Relaxed surfaces of FeB (Pnma)

Miller indices refer to the conventional cell with roughly a = 5.5 Å, b = 2.9 Å, c = 4.1 Å. A slab's termination, or an adsorbate's site, needn't be the most stable one. Unless it was free, the lattice is the bulk crystal's, which may come from another functional.

A (210) slab (48 B and 48 Fe atoms), relaxed in r2SCAN:
96
Lattice="4.0497 0 0 -0.0709 16.0466 0 0 0 24.8755" pbc="T T F"
B 2.486 3.357 7.135
B 3.458 7.352 7.103
B 2.451 11.38 7.135
B 3.423 15.375 7.103
Fe 3.491 1.398 7.291
Fe 3.456 9.421 7.291
Fe 2.415 5.448 7.358
Fe 2.379 13.471 7.358
B 1.494 2.009 7.622
B 0.39 5.997 7.552
Fe 1.466 7.838 7.643
B 1.458 10.032 7.622
B 0.354 14.02 7.552
Fe 1.43 15.862 7.643
Fe 0.455 3.845 7.693
Fe 0.42 11.868 7.693
B 2.437 1.212 9.04
B 2.402 9.235 9.04
B 3.562 5.241 9.052
B 3.527 13.264 9.052
Fe 3.466 7.338 9.228
Fe 3.43 15.361 9.228
Fe 2.437 3.364 9.27
Fe 2.401 11.387 9.27
Fe 1.488 5.754 9.611
Fe 1.453 13.777 9.611
Fe 0.481 1.786 9.694
Fe 0.446 9.809 9.694
B 0.399 3.899 9.798
B 1.454 7.911 9.801
B 0.363 11.922 9.798
B 1.419 15.934 9.801
B 3.537 3.105 11.091
B 2.431 7.104 11.073
B 3.501 11.129 11.091
B 2.396 15.127 11.073
Fe 2.448 1.239 11.232
Fe 3.464 5.216 11.19
Fe 2.412 9.263 11.232
Fe 3.428 13.239 11.19
Fe 1.493 3.625 11.638
Fe 1.458 11.648 11.638
Fe 0.44 7.674 11.688
Fe 0.405 15.697 11.688
B 0.406 1.76 11.793
B 1.467 5.779 11.797
B 0.37 9.783 11.793
B 1.431 13.803 11.797
B 3.538 0.966 13.082
B 2.441 4.97 13.078
B 3.502 8.989 13.082
B 2.406 12.993 13.078
Fe 3.467 3.075 13.187
Fe 2.415 7.125 13.238
Fe 3.432 11.099 13.187
Fe 2.379 15.148 13.238
Fe 1.496 1.487 13.644
Fe 1.46 9.51 13.644
Fe 0.444 5.533 13.685
Fe 0.409 13.557 13.685
B 1.477 3.645 13.803
B 0.371 7.644 13.785
B 1.441 11.669 13.803
B 0.336 15.667 13.785
B 2.454 2.839 15.075
B 3.509 6.851 15.077
B 2.418 10.862 15.075
B 3.474 14.874 15.077
Fe 3.462 0.94 15.182
Fe 3.426 8.963 15.182
Fe 2.42 4.996 15.264
Fe 2.384 13.019 15.264
Fe 0.442 3.412 15.648
Fe 1.471 7.386 15.606
Fe 0.407 11.435 15.648
Fe 1.436 15.409 15.606
B 1.506 1.514 15.835
B 0.346 5.508 15.823
B 1.471 9.538 15.835
B 0.31 13.532 15.823
Fe 2.442 2.911 17.232
Fe 3.453 6.905 17.183
Fe 2.407 10.934 17.232
Fe 3.418 14.928 17.183
B 2.45 0.717 17.253
B 3.518 4.753 17.323
B 2.414 8.741 17.253
B 3.483 12.776 17.323
Fe 1.493 5.301 17.518
Fe 1.458 13.325 17.518
Fe 0.452 1.328 17.585
Fe 0.417 9.352 17.585
B 1.422 7.392 17.74
B 1.386 15.416 17.74
B 0.449 3.397 17.772
B 0.414 11.421 17.772

A (211) slab (48 B and 48 Fe atoms), relaxed in r2SCAN:
96
Lattice="4.9963 0 0 1.8013 14.5359 0 0 0 23.9937" pbc="T T F"
B 0.772 2.114 7.137
B 4.171 9.382 7.137
Fe 0.024 0.122 7.173
Fe 3.422 7.39 7.173
B 5.013 6.042 7.431
B 3.415 13.31 7.431
Fe 2.44 3.354 7.53
Fe 5.839 10.622 7.53
Fe 2.338 0.8 7.592
B 4.126 2.013 7.648
B 3.479 5.312 7.607
Fe 5.737 8.068 7.592
B 2.529 9.281 7.648
B 1.881 12.58 7.607
Fe 4.967 3.924 8.05
Fe 3.369 11.192 8.05
Fe 1.684 5.892 8.698
Fe 5.083 13.16 8.698
B 4.018 0.629 8.889
B 2.421 7.897 8.889
B 3.293 4.507 9.192
B 1.696 11.775 9.192
Fe 0.771 1.826 9.304
Fe 4.17 9.094 9.304
B 1.627 3.849 9.429
Fe 4.106 6.499 9.38
B 5.026 11.117 9.429
Fe 2.509 13.767 9.38
B 2.46 0.464 9.694
Fe 3.263 2.432 9.739
B 5.859 7.732 9.694
Fe 1.665 9.7 9.739
Fe 4.942 4.341 10.683
B 5.765 6.286 10.705
Fe 3.344 11.609 10.683
B 4.167 13.554 10.705
B 1.578 2.955 10.989
B 4.977 10.222 10.989
Fe 4.089 0.261 11.052
Fe 2.409 4.947 11.124
Fe 2.491 7.529 11.052
Fe 5.808 12.215 11.124
B 4.937 2.26 11.228
B 3.339 9.528 11.228
B 4.164 6.175 11.477
B 2.566 13.443 11.477
Fe 1.557 0.854 11.557
Fe 4.956 8.122 11.557
Fe 3.237 2.799 12.437
Fe 1.639 10.067 12.437
B 4.029 4.745 12.516
B 2.431 12.013 12.516
B 4.853 1.392 12.766
B 3.256 8.66 12.766
Fe 0.705 3.391 12.941
Fe 0.788 5.973 12.87
Fe 4.104 10.659 12.941
Fe 4.186 13.241 12.87
B 3.215 0.698 13.005
B 1.618 7.966 13.005
B 2.428 4.634 13.288
Fe 3.251 6.579 13.31
B 5.826 11.902 13.288
Fe 6.65 13.847 13.31
Fe 1.531 1.22 14.255
B 2.334 3.188 14.3
Fe 4.93 8.488 14.255
B 5.733 10.456 14.3
Fe 4.087 4.421 14.614
B 1.57 7.071 14.565
Fe 2.489 11.689 14.614
B 4.968 14.339 14.565
Fe 4.023 1.826 14.69
Fe 2.425 9.094 14.69
B 4.9 6.413 14.802
B 3.302 13.681 14.802
B 0.776 3.023 15.104
B 4.174 10.291 15.104
Fe 1.512 5.028 15.296
Fe 4.911 12.296 15.296
Fe 3.226 6.996 15.944
Fe 6.625 14.264 15.944
B 0.668 1.64 16.345
B 4.066 8.908 16.345
Fe 2.456 2.852 16.401
B 4.714 5.608 16.387
Fe 5.854 10.12 16.401
B 3.116 12.876 16.387
Fe 2.354 0.299 16.464
Fe 5.753 7.567 16.464
B 3.18 4.878 16.563
B 1.582 12.146 16.563
Fe 4.77 3.531 16.821
Fe 3.173 10.799 16.821
B 4.022 1.538 16.857
B 2.424 8.806 16.857
